Relaxed structures from a DFT study of an N vacancy near the interface of Al2O3 on Al0.25Ga0.75N(0001)

They can include metastable forms and reference structures, such as a clean host or a free molecule. Learned potentials proposed many of the starting structures, and made any amorphous part.

A periodic cell (Al71Ga56H4N74O79, charge -1), relaxed in r2SCAN:
284
Lattice="11.4785 0 0 -0.4415 11.47 0 -0.3357 -0.4538 23.5157" pbc="T T T"
N 3.494 0.886 0.009
N 5.578 3.181 0.032
N 8.728 2.401 0.141
N 2.529 4.002 0.115
N 10.95 4.798 0.107
N 7.845 5.5 0.061
N 0.802 10.09 0.057
N 0.359 1.682 0.189
N 4.71 6.295 0.202
N 6.923 8.593 0.178
N 3.95 9.33 0.248
N 6.541 0.165 0.305
N 1.737 7.084 0.277
N 10.042 7.846 0.325
N 9.117 10.92 0.323
Al 5.178 1.46 0.719
Ga 2.184 2.181 0.719
Ga 10.481 3.009 0.745
Ga 7.354 3.723 0.679
Ga 4.32 4.468 0.762
Ga 1.221 5.256 0.805
Ga 9.574 6.001 0.809
Ga 6.54 6.765 0.78
Al 3.487 7.577 0.849
Ga 2.567 10.624 0.756
Ga 10.96 11.34 0.805
Al 8.29 0.722 0.87
Ga 0.357 8.354 0.856
Ga 8.668 9.092 0.9
Al 5.667 9.836 0.853
N 8.254 0.686 2.743
N 5.183 1.397 2.658
N 2.162 2.171 2.689
N 10.529 2.972 2.697
N 7.412 3.733 2.67
N 4.315 4.499 2.716
N 6.526 6.801 2.732
N 3.401 7.566 2.733
N 5.665 9.89 2.734
N 2.559 10.672 2.713
N 10.96 11.373 2.746
N 1.247 5.307 2.756
N 9.621 6.017 2.76
N 0.402 8.31 2.795
N 8.729 9.092 2.813
Al 6.519 0.18 3.32
Al 3.453 0.936 3.328
Ga 8.746 2.478 3.344
Ga 5.649 3.208 3.298
Ga 2.553 3.974 3.348
Ga 0.379 1.7 3.359
Ga 10.959 4.749 3.383
Ga 7.84 5.508 3.355
Ga 4.755 6.289 3.357
Al 1.69 7.046 3.384
Ga 10.077 7.81 3.387
Ga 6.956 8.582 3.408
Ga 3.873 9.37 3.354
Ga 0.821 10.119 3.406
Ga 9.174 10.893 3.39
N 6.556 0.165 5.204
N 3.432 0.903 5.234
N 5.667 3.246 5.239
N 0.339 1.723 5.314
N 8.805 2.48 5.296
N 2.555 3.968 5.296
N 10.944 4.709 5.338
N 7.827 5.557 5.303
N 4.801 6.325 5.311
N 1.679 7.034 5.281
N 10.051 7.845 5.334
N 3.847 9.398 5.303
N 9.192 10.837 5.337
N 6.999 8.564 5.354
N 0.851 10.132 5.351
Ga 5.223 1.445 5.833
Ga 8.307 0.683 5.915
Al 10.527 2.958 5.947
Ga 7.437 3.742 5.902
Ga 4.327 4.511 5.891
Ga 9.623 6.03 5.924
Al 6.538 6.809 5.913
Ga 3.438 7.594 5.936
Ga 0.366 8.33 5.949
Al 8.746 9.088 5.934
Ga 5.642 9.874 5.917
Al 2.575 10.659 5.949
Ga -0.072 -0.08 5.968
Ga 2.132 2.178 5.976
Ga 1.243 5.247 5.968
N 5.294 1.485 7.727
N 10.527 2.906 7.848
N 7.483 3.722 7.845
N 4.273 4.5 7.825
N 6.537 6.807 7.798
N 8.758 9.097 7.826
N -0.043 -0.056 7.917
N 8.329 0.708 7.865
N 2.109 2.189 7.95
N 1.277 5.208 7.94
N 9.639 6.019 7.861
N 3.439 7.646 7.889
N 0.368 8.319 7.894
N 5.59 9.88 7.862
N 2.596 10.659 7.852
Ga 5.669 3.261 8.398
Ga 4.756 6.301 8.426
Ga 6.962 8.619 8.445
Ga 6.545 0.202 8.473
Al 8.774 2.454 8.454
Al 2.592 3.925 8.53
Ga 10.924 4.715 8.512
Ga 7.859 5.533 8.469
Ga 1.689 7.04 8.526
Ga 10.07 7.799 8.51
Al 3.852 9.416 8.504
Ga 0.835 10.111 8.543
Ga 9.213 10.884 8.507
Ga 3.591 0.977 8.596
Al 0.356 1.682 8.562
N 8.756 2.477 10.333
N 5.613 3.304 10.329
N 4.736 6.285 10.345
N 6.481 0.204 10.432
N 2.649 3.873 10.426
N 7.807 5.538 10.415
N 6.907 8.689 10.377
N 3.794 9.495 10.41
N 9.188 10.867 10.448
N 0.198 1.668 10.476
N 10.872 4.693 10.478
N 1.687 6.993 10.498
N 10.04 7.75 10.455
N 0.799 10.014 10.503
Ga 4.98 1.497 10.739
Ga 7.388 3.709 10.904
Ga 1.26 5.119 10.901
Al 10.431 2.935 11.046
Al 4.349 4.531 10.977
Ga 6.483 6.852 10.956
Ga 3.471 7.629 10.984
Ga 8.722 9.1 10.998
Al 5.576 9.934 10.983
Ga 8.264 0.696 11.055
Ga 0.322 8.222 11.138
Ga -0.092 -0.181 11.184
Ga 2.039 1.872 11.219
Ga 9.536 5.996 11.167
Al 2.411 10.675 11.219
H 8.337 0.717 12.59
O 4.658 2.002 12.741
O 7.318 3.357 12.738
O 4.727 4.752 12.739
O 1.12 5.006 12.732
O 6.602 7.315 12.729
O 5.373 9.884 12.732
O 3.874 7.478 12.785
O 9.058 8.959 12.826
O 10.369 2.998 12.878
O 9.007 6.1 13.011
O -0.252 10.735 13.006
O 2.596 10.681 13.001
O 1.778 2.463 13.104
O 0.218 7.886 13.055
Al 5.657 3.333 13.565
Al 8.159 7.635 13.551
Al 8.734 2.844 13.744
Al 0.469 3.59 13.7
Al 5.333 8.265 13.69
Al 3.98 6.018 13.792
Al 0.819 6.384 13.783
Al 4.204 10.697 13.822
Al 3.289 2.156 13.944
Al 10.569 9.206 13.939
Al 1.135 11.162 14.218
O 8.676 1.276 14.635
O -0.375 5.369 14.624
O 2.394 6.17 14.654
O 5.521 0.411 14.796
O 4.138 3.503 14.823
Al 9.321 5.694 14.794
O 6.965 8.538 14.757
O 5.095 6.745 14.92
O 4.285 9.287 14.879
O 3.064 0.716 15.017
O 9.583 7.59 14.998
O 0.42 0.785 15.105
O 6.67 2.9 15.059
O 9.011 3.944 15.058
O 0.737 9.647 15.138
O 9.461 10.187 15.128
Al 10.149 0.441 15.276
Al 7.024 1.086 15.424
O 0.792 3.367 15.445
O 7.52 5.842 15.54
Al 7.987 9.534 15.844
Al 6.497 7.218 16.008
Al 7.478 4.123 16.167
Al 4.475 0.762 16.334
Al -0.136 4.742 16.357
Al 2.342 6.347 16.421
O 7.239 10.999 16.406
Al 0.525 1.929 16.57
Al 4.332 3.854 16.56
Al 4.026 9.024 16.558
O 2.507 8.098 16.739
O 10.28 1.276 16.805
O 9.737 5.691 16.845
Al 0.981 9.112 16.782
O 0.734 6.135 16.912
Al 9.634 7.474 16.905
O 6.126 1.339 17.026
O 7.975 8.17 16.994
O 3.796 2.272 17.139
O 5.911 4.408 17.215
O 5.303 7.936 17.224
O 3.26 5.11 17.284
O 10.8 8.771 17.31
O 3.935 10.662 17.289
O -0.245 3.411 17.584
O 8.459 3.701 17.671
Al 7.136 0.291 17.923
O 1.484 1.335 18.02
Al 9.582 2.387 17.967
O 1.564 9.811 18.369
Al 9.062 5.246 18.562
O 8.455 1.103 18.66
Al 3.255 2.238 18.817
O 9.715 7.128 18.885
Al 5.06 7.576 18.944
Al 5.878 4.538 19.032
Al 10.259 9.192 18.985
Al 1.503 -0.084 19.109
O 5.882 10.703 19.084
O 2.091 3.595 19.217
Al 2.915 5.22 19.237
O 8.666 10.018 19.204
Al 4.066 10.57 19.203
O -0.648 10.913 19.19
Al 0.259 3.35 19.347
O 4.64 5.913 19.299
O 3.736 8.728 19.26
O 1.682 6.562 19.368
O 3.388 0.528 19.471
O 10.525 2.056 19.502
O 4.782 3.188 19.532
O 10.623 4.842 19.521
Al 1.94 8.365 19.526
Al 9.824 0.38 19.558
O 7.508 5.126 19.572
Al -0.187 6.574 19.695
Al 7.091 9.604 19.716
O 6.489 8.007 19.803
O 0.118 8.43 19.957
O 1.573 -0.344 21.022
O 6.705 1.991 21.216
O 0.534 3.514 21.223
O 3.033 5.04 21.174
O 3.976 10.529 21.186
O 9.275 0.517 21.288
O 2.045 8.587 21.346
O 3.394 2.204 21.425
Al 5.219 2.853 21.416
O 5.782 4.677 21.429
Al 3.177 0.376 21.545
O 8.92 3.768 21.468
Al 7.577 5.046 21.512
O 10.823 6.293 21.466
O 7.22 9.675 21.489
O 8.015 6.841 21.599
O 4.815 7.555 21.59
O 10.009 9.192 21.612
Al 0.467 9.514 21.626
Al 2.229 3.555 21.75
Al 10.582 4.468 21.703
Al 6.619 7.988 21.75
Al 8.327 2.035 21.761
Al 4.457 5.811 21.852
Al 3.666 8.921 21.901
Al 9.624 7.456 22.014
Al 8.735 10.388 22.022
H 0.018 1.205 22.683
H 6.233 -0.308 22.795
H 1.364 6.652 22.772

A periodic cell (Al71Ga56H4N74O79, net moment 1 μB), relaxed in r2SCAN:
284
Lattice="11.4785 0 0 -0.4415 11.47 0 -0.3357 -0.4538 23.5157" pbc="T T T"
N 3.493 0.887 0.015
N 5.578 3.18 0.039
N 8.725 2.401 0.148
N 2.529 4.002 0.121
N 10.949 4.798 0.115
N 7.843 5.498 0.066
N 0.801 10.091 0.063
N 0.358 1.683 0.196
N 4.71 6.293 0.207
N 6.921 8.594 0.183
N 6.538 0.165 0.314
N 1.735 7.082 0.281
N 10.04 7.845 0.33
N 3.948 9.33 0.254
N 9.116 10.922 0.33
Al 5.177 1.46 0.724
Ga 2.183 2.181 0.722
Ga 10.478 3.008 0.749
Ga 7.351 3.722 0.683
Ga 4.321 4.466 0.766
Ga 1.22 5.255 0.807
Ga 9.571 6.001 0.811
Ga 6.539 6.765 0.781
Al 3.486 7.575 0.848
Ga 2.566 10.624 0.759
Ga 10.958 11.34 0.808
Al 8.287 0.722 0.877
Ga 0.355 8.354 0.855
Ga 8.666 9.093 0.901
Al 5.666 9.836 0.857
N 5.177 1.394 2.668
N 2.157 2.169 2.697
N 10.523 2.969 2.704
N 7.405 3.728 2.682
N 4.315 4.493 2.725
N 6.524 6.799 2.736
N 3.399 7.561 2.736
N 5.663 9.89 2.743
N 2.555 10.669 2.721
N 8.248 0.684 2.754
N 1.243 5.303 2.761
N 9.616 6.014 2.765
N 0.398 8.307 2.797
N 8.727 9.091 2.817
N 10.955 11.372 2.752
Al 6.511 0.181 3.328
Al 3.448 0.933 3.33
Ga 8.741 2.476 3.349
Ga 5.644 3.2 3.308
Ga 2.55 3.972 3.347
Ga 3.872 9.366 3.349
Ga 0.373 1.699 3.358
Ga 10.954 4.746 3.382
Ga 7.836 5.504 3.356
Ga 4.754 6.285 3.353
Al 1.686 7.044 3.379
Ga 10.072 7.807 3.384
Ga 6.954 8.579 3.405
Ga 0.815 10.116 3.401
Ga 9.169 10.892 3.39
N 6.541 0.169 5.224
N 3.421 0.896 5.246
N 0.331 1.721 5.321
N 8.798 2.475 5.309
N 5.659 3.227 5.261
N 2.55 3.966 5.303
N 10.937 4.704 5.343
N 7.821 5.547 5.309
N 4.8 6.316 5.312
N 1.673 7.031 5.279
N 10.044 7.839 5.335
N 3.846 9.389 5.303
N 9.185 10.836 5.343
N 6.997 8.56 5.357
N 0.841 10.128 5.351
Ga 8.299 0.679 5.919
Ga 5.203 1.434 5.859
Al 10.519 2.955 5.949
Ga 7.43 3.735 5.908
Ga 4.325 4.506 5.887
Ga 9.616 6.025 5.92
Al 6.537 6.804 5.909
Ga 3.436 7.582 5.92
Ga 0.357 8.325 5.939
Al 8.743 9.085 5.93
Ga 5.642 9.867 5.91
Al 2.567 10.642 5.93
Ga -0.079 -0.083 5.963
Ga 2.121 2.179 5.963
Ga 1.233 5.247 5.957
N 5.237 1.462 7.785
N 4.274 4.493 7.829
N 6.54 6.803 7.798
N 8.761 9.096 7.827
N 2.589 10.625 7.843
N -0.046 -0.054 7.922
N 8.311 0.703 7.877
N 10.52 2.899 7.859
N 7.465 3.705 7.861
N 1.266 5.212 7.935
N 9.63 6.013 7.864
N 3.44 7.626 7.876
N 0.361 8.316 7.89
N 5.593 9.872 7.86
N 2.102 2.195 7.958
Ga 5.652 3.247 8.413
Ga 4.764 6.294 8.414
Ga 6.97 8.614 8.439
Ga 6.53 0.19 8.484
Al 8.766 2.446 8.459
Al 2.585 3.948 8.503
Ga 10.916 4.715 8.507
Ga 7.852 5.524 8.468
Ga 1.687 7.044 8.508
Ga 10.066 7.793 8.505
Al 3.866 9.383 8.473
Ga 0.822 10.102 8.527
Ga 9.207 10.882 8.504
Ga 3.518 0.932 8.55
Al 0.351 1.682 8.557
N 8.766 2.463 10.343
N 5.586 3.265 10.348
N 4.761 6.27 10.335
N 6.455 0.2 10.443
N 2.643 3.941 10.412
N 7.804 5.524 10.418
N 6.931 8.689 10.374
N 3.842 9.428 10.379
N 0.262 1.68 10.494
N 10.869 4.695 10.477
N 1.69 7.019 10.484
N 10.054 7.755 10.454
N 0.838 10.048 10.498
N 9.207 10.879 10.451
Ga 4.992 1.483 10.869
Ga 7.385 3.695 10.907
Ga 1.233 5.175 10.895
Al 4.367 4.543 10.985
Ga 6.5 6.854 10.961
Ga 3.491 7.582 10.975
Ga 8.741 9.106 11.002
Al 5.6 9.914 10.987
Ga 8.264 0.687 11.065
Al 10.44 2.936 11.054
Ga 0.327 8.237 11.143
Ga -0.073 -0.169 11.194
Ga 2.064 2.141 11.16
Ga 9.532 5.999 11.174
Al 2.509 10.523 11.161
H 8.299 0.679 12.599
O 7.319 3.352 12.739
O 4.733 4.754 12.745
O 1.139 5.016 12.723
O 6.601 7.336 12.727
O 5.353 9.902 12.728
O 4.675 2 12.778
O 3.874 7.481 12.777
O 9.069 8.963 12.825
O 10.378 2.997 12.878
O 2.611 10.769 12.909
O 9.005 6.108 13.009
O -0.237 10.737 12.997
O 1.802 2.473 13.074
O 0.234 7.891 13.051
Al 5.67 3.348 13.594
Al 8.16 7.646 13.557
Al 0.47 3.611 13.705
Al 5.328 8.288 13.695
Al 8.739 2.853 13.752
Al 3.989 6.03 13.797
Al 0.832 6.389 13.79
Al 4.193 10.74 13.825
Al 3.291 2.164 13.969
Al 10.573 9.201 13.951
Al 1.13 11.173 14.213
O 8.685 1.282 14.628
O -0.366 5.352 14.602
O 2.406 6.172 14.653
O 5.541 0.423 14.807
O 4.147 3.509 14.83
Al 9.329 5.703 14.799
O 6.967 8.56 14.755
O 5.101 6.772 14.916
O 4.256 9.312 14.863
O 3.086 0.685 14.987
O 9.603 7.6 14.99
O 0.428 0.801 15.093
O 6.685 2.91 15.068
O 9.018 3.954 15.057
O 0.75 9.653 15.126
O 9.471 10.197 15.123
Al 10.156 0.451 15.278
Al 7.043 1.094 15.439
O 0.824 3.37 15.438
O 7.523 5.854 15.528
Al 7.998 9.548 15.848
Al 6.508 7.235 16.011
Al 7.487 4.138 16.175
Al 4.501 0.763 16.349
Al -0.124 4.749 16.353
Al 2.353 6.357 16.422
O 7.258 11.015 16.414
Al 0.534 1.939 16.575
Al 4.339 3.86 16.572
Al 4.03 9.036 16.552
O 2.516 8.108 16.731
O 10.29 1.288 16.801
O 9.743 5.696 16.827
Al 0.989 9.118 16.778
O 0.733 6.162 16.876
Al 9.648 7.48 16.909
O 6.141 1.349 17.037
O 7.985 8.173 16.983
O 3.8 2.269 17.129
O 5.918 4.42 17.217
O 5.309 7.952 17.22
O 3.259 5.113 17.282
O 10.804 8.787 17.303
O 3.947 10.668 17.292
O -0.228 3.42 17.577
O 8.472 3.71 17.67
Al 7.149 0.299 17.938
O 1.498 1.334 18.01
Al 9.592 2.395 17.97
O 1.567 9.813 18.366
Al 9.068 5.255 18.562
O 8.468 1.115 18.667
Al 3.256 2.239 18.812
O 9.721 7.128 18.87
Al 5.063 7.584 18.942
Al 5.881 4.546 19.04
Al 10.268 9.208 18.98
Al 1.512 -0.08 19.108
O 5.89 10.709 19.09
O 2.096 3.598 19.214
Al 2.918 5.224 19.243
O 8.671 10.025 19.204
Al 4.074 10.573 19.213
O -0.641 10.924 19.188
Al 0.266 3.365 19.35
O 4.642 5.92 19.295
O 3.738 8.733 19.261
O 1.681 6.565 19.358
O 3.393 0.53 19.471
O 10.54 2.065 19.499
O 4.782 3.192 19.525
O 10.629 4.85 19.512
Al 1.942 8.369 19.527
Al 9.835 0.391 19.566
O 7.514 5.13 19.572
Al -0.187 6.58 19.699
Al 7.099 9.607 19.722
O 6.491 8.011 19.804
O 0.117 8.434 19.955
O 1.577 -0.343 21.024
O 6.706 1.993 21.218
O 0.538 3.527 21.225
O 3.035 5.043 21.175
O 3.978 10.531 21.191
O 9.282 0.523 21.294
O 2.044 8.587 21.348
O 3.397 2.206 21.428
Al 5.219 2.853 21.414
O 5.783 4.678 21.424
O 8.923 3.77 21.471
Al 7.579 5.047 21.512
O 10.819 6.295 21.466
O 7.225 9.676 21.494
Al 3.178 0.378 21.55
O 8.015 6.842 21.603
O 4.816 7.557 21.595
O 10.012 9.196 21.619
Al 0.468 9.517 21.629
Al 10.583 4.47 21.713
Al 8.327 2.037 21.766
Al 2.232 3.558 21.755
Al 6.619 7.99 21.753
Al 4.46 5.812 21.856
Al 3.666 8.922 21.904
Al 9.623 7.46 22.019
Al 8.738 10.392 22.028
H 0.016 1.206 22.69
H 6.231 -0.308 22.803
H 1.363 6.65 22.776

A periodic cell (Al71Ga56H4N74O79, net moment 1 μB), relaxed in r2SCAN:
284
Lattice="11.4785 0 0 -0.4415 11.47 0 -0.3357 -0.4538 23.5157" pbc="T T T"
N 3.488 0.887 0.015
N 5.574 3.18 0.039
N 8.718 2.399 0.149
N 2.525 4.002 0.121
N 10.944 4.796 0.112
N 7.839 5.497 0.066
N 0.797 10.093 0.062
N 0.351 1.684 0.195
N 4.707 6.292 0.204
N 6.916 8.595 0.185
N 6.532 0.165 0.316
N 1.73 7.084 0.277
N 10.036 7.845 0.326
N 3.944 9.331 0.255
N 9.109 10.923 0.33
Al 5.171 1.46 0.726
Ga 2.177 2.181 0.72
Ga 10.47 3.008 0.747
Ga 7.346 3.722 0.686
Ga 4.318 4.467 0.765
Ga 1.214 5.256 0.802
Ga 9.566 6.002 0.808
Ga 6.535 6.765 0.78
Al 3.482 7.576 0.845
Ga 2.561 10.625 0.758
Ga 10.951 11.341 0.806
Al 8.279 0.721 0.879
Ga 0.35 8.356 0.852
Ga 8.662 9.093 0.899
Al 5.661 9.838 0.86
N 5.167 1.397 2.671
N 2.147 2.172 2.696
N 10.509 2.972 2.701
N 7.394 3.731 2.686
N 4.311 4.495 2.725
N 6.518 6.802 2.736
N 3.392 7.564 2.732
N 5.655 9.895 2.748
N 2.546 10.673 2.721
N 8.234 0.686 2.758
N 1.232 5.307 2.755
N 9.606 6.018 2.762
N 0.388 8.312 2.793
N 8.718 9.094 2.815
N 10.943 11.375 2.751
Al 6.497 0.186 3.338
Al 3.438 0.936 3.329
Ga 0.36 1.703 3.349
Ga 5.635 3.2 3.316
Ga 2.543 3.979 3.336
Ga 4.748 6.289 3.349
Ga 3.863 9.369 3.347
Ga 8.729 2.478 3.352
Ga 10.942 4.749 3.376
Ga 7.827 5.507 3.358
Al 1.676 7.048 3.372
Ga 10.063 7.811 3.381
Ga 6.947 8.583 3.407
Ga 0.805 10.12 3.398
Ga 9.156 10.894 3.39
N 6.517 0.182 5.24
N 3.405 0.905 5.249
N 0.312 1.73 5.31
N 8.781 2.478 5.313
N 5.646 3.224 5.276
N 2.543 3.979 5.29
N 10.919 4.708 5.335
N 7.81 5.551 5.313
N 4.794 6.323 5.306
N 1.661 7.038 5.268
N 10.032 7.845 5.332
N 3.834 9.396 5.301
N 0.828 10.136 5.348
N 9.165 10.842 5.343
N 6.988 8.567 5.359
Ga 8.281 0.683 5.927
Ga 5.176 1.44 5.885
Ga 2.098 2.197 5.932
Al 10.501 2.962 5.947
Ga 7.419 3.74 5.916
Ga 4.318 4.517 5.883
Ga 1.216 5.254 5.936
Ga 9.605 6.034 5.924
Al 6.529 6.812 5.912
Ga 3.424 7.586 5.912
Ga 0.345 8.331 5.933
Al 8.734 9.09 5.936
Ga 5.63 9.87 5.916
Al 2.554 10.646 5.925
Ga 11.38 -0.074 5.954
N 5.171 1.468 7.842
N 4.271 4.509 7.823
N 6.535 6.814 7.8
N 8.759 9.102 7.835
N 2.581 10.644 7.845
N -0.07 -0.036 7.905
N 8.276 0.708 7.888
N 2.067 2.234 7.928
N 10.499 2.903 7.86
N 7.449 3.708 7.871
N 1.245 5.214 7.902
N 9.624 6.024 7.868
N 3.426 7.633 7.861
N 0.356 8.328 7.877
N 5.581 9.877 7.864
Ga 5.638 3.262 8.431
Ga 4.755 6.316 8.415
Ga 6.967 8.624 8.447
Ga 6.493 0.193 8.499
Ga 3.42 0.959 8.5
Al 0.334 1.69 8.539
Al 8.75 2.447 8.466
Al 2.577 3.987 8.47
Ga 10.905 4.721 8.504
Ga 7.846 5.535 8.473
Ga 1.671 7.041 8.487
Ga 10.075 7.804 8.527
Al 3.852 9.383 8.48
Ga 0.805 10.118 8.519
Ga 9.191 10.891 8.509
N 4.77 6.283 10.333
N 8.778 2.451 10.354
N 5.603 3.282 10.364
N 2.667 3.983 10.38
N 7.812 5.537 10.421
N 1.676 6.953 10.435
N 6.943 8.708 10.382
N 3.861 9.388 10.365
N 0.803 10.093 10.444
N 6.382 0.22 10.456
N 0.348 1.686 10.49
N 10.859 4.677 10.477
N 10.086 7.762 10.477
N 9.193 10.902 10.461
Ga 7.407 3.711 10.918
Ga 1.216 5.16 10.889
Ga 4.986 1.536 10.953
Ga 2.158 2.218 11.036
Al 10.465 2.917 11.048
Al 4.393 4.572 10.98
Ga 6.503 6.872 10.962
Ga 3.453 7.545 11.005
Ga 8.761 9.109 11.012
Al 5.578 9.907 10.984
Ga 8.23 0.687 11.07
Ga -0.064 -0.171 11.185
Ga 9.543 6.011 11.182
Ga 0.392 8.226 11.2
Al 2.395 9.991 11.392
H 8.22 0.661 12.604
O 7.339 3.35 12.749
O 4.755 4.743 12.741
O 1.157 4.966 12.724
O 6.616 7.323 12.733
O 5.348 9.876 12.727
O 4.711 2.004 12.825
O 3.915 7.426 12.795
O 9.067 8.961 12.838
O 10.407 2.948 12.874
O 2.626 10.859 12.929
O 1.876 2.403 12.967
O 9.007 6.089 13.017
O -0.211 10.708 12.985
O 0.175 7.822 13.118
Al 5.693 3.364 13.608
Al 8.171 7.633 13.566
Al 8.761 2.838 13.749
Al 0.515 3.536 13.671
Al 5.336 8.256 13.702
Al 4.004 5.988 13.824
Al 0.833 6.337 13.807
Al 4.214 10.722 13.824
Al 3.31 2.165 13.988
Al 10.58 9.18 13.955
Al 1.136 11.185 14.216
O 8.679 1.268 14.623
O -0.371 5.312 14.608
O 2.412 6.14 14.661
O 5.529 0.409 14.818
O 4.141 3.545 14.834
Al 9.331 5.684 14.806
O 6.964 8.543 14.765
O 5.109 6.743 14.942
O 4.255 9.294 14.862
O 3.063 0.727 15.038
O 0.409 0.817 15.046
O 9.582 7.582 15.002
O 6.673 2.902 15.084
O 9.017 3.931 15.061
O 0.765 9.674 15.139
O 9.479 10.182 15.128
Al 10.149 0.438 15.271
Al 7.036 1.082 15.441
O 0.884 3.341 15.405
O 7.527 5.836 15.541
Al 8.002 9.531 15.85
Al 6.514 7.22 16.026
Al 7.49 4.123 16.186
Al -0.107 4.732 16.338
Al 4.492 0.76 16.362
Al 2.36 6.35 16.425
O 7.261 11.003 16.409
Al 0.553 1.922 16.555
Al 4.346 3.867 16.582
Al 4.033 9.028 16.554
O 2.518 8.099 16.733
O 10.305 1.27 16.793
O 9.752 5.68 16.829
Al 0.995 9.115 16.78
O 0.741 6.142 16.873
Al 9.647 7.464 16.913
O 6.142 1.334 17.042
O 7.985 8.163 16.996
O 3.816 2.278 17.142
O 5.926 4.416 17.232
O 5.311 7.948 17.228
O 3.267 5.115 17.297
O 10.811 8.77 17.301
O 3.946 10.659 17.296
O -0.208 3.402 17.551
O 8.481 3.694 17.672
Al 7.155 0.284 17.936
O 1.507 1.316 17.992
Al 9.603 2.378 17.957
O 1.57 9.805 18.371
Al 9.075 5.241 18.559
O 8.477 1.102 18.657
Al 3.271 2.238 18.822
O 9.723 7.116 18.869
Al 5.063 7.58 18.948
Al 10.272 9.201 18.975
Al 1.516 -0.086 19.103
Al 5.886 4.543 19.054
O 5.894 10.699 19.09
O 2.1 3.589 19.213
Al 2.92 5.22 19.245
O 8.676 10.016 19.206
Al 4.077 10.567 19.216
O -0.637 10.917 19.184
Al 0.273 3.357 19.338
O 4.644 5.916 19.309
O 3.738 8.727 19.269
O 1.681 6.56 19.359
O 3.397 0.527 19.472
O 10.55 2.057 19.485
O 4.787 3.189 19.536
O 10.64 4.838 19.498
Al 1.941 8.364 19.531
Al 9.84 0.384 19.565
O 7.523 5.123 19.575
Al -0.186 6.571 19.696
Al 7.103 9.597 19.721
O 6.492 8.004 19.808
O 0.115 8.427 19.957
O 1.577 -0.344 21.021
O 6.703 1.985 21.22
O 0.537 3.519 21.221
O 3.033 5.038 21.176
O 3.978 10.529 21.193
O 9.285 0.522 21.292
O 3.395 2.203 21.428
Al 5.219 2.849 21.42
O 5.785 4.675 21.424
O 2.041 8.585 21.351
O 8.923 3.763 21.47
Al 7.582 5.045 21.513
O 10.812 6.285 21.46
O 7.225 9.674 21.494
Al 3.176 0.376 21.55
O 8.012 6.84 21.606
O 4.814 7.556 21.598
O 10.012 9.194 21.62
Al 0.465 9.517 21.628
Al 10.583 4.461 21.71
Al 8.324 2.033 21.767
Al 2.229 3.554 21.755
Al 6.617 7.989 21.756
Al 4.459 5.81 21.851
Al 3.664 8.921 21.906
Al 9.622 7.457 22.015
Al 8.737 10.392 22.028
H 0.009 1.207 22.689
H 6.224 -0.307 22.805
H 1.358 6.652 22.772
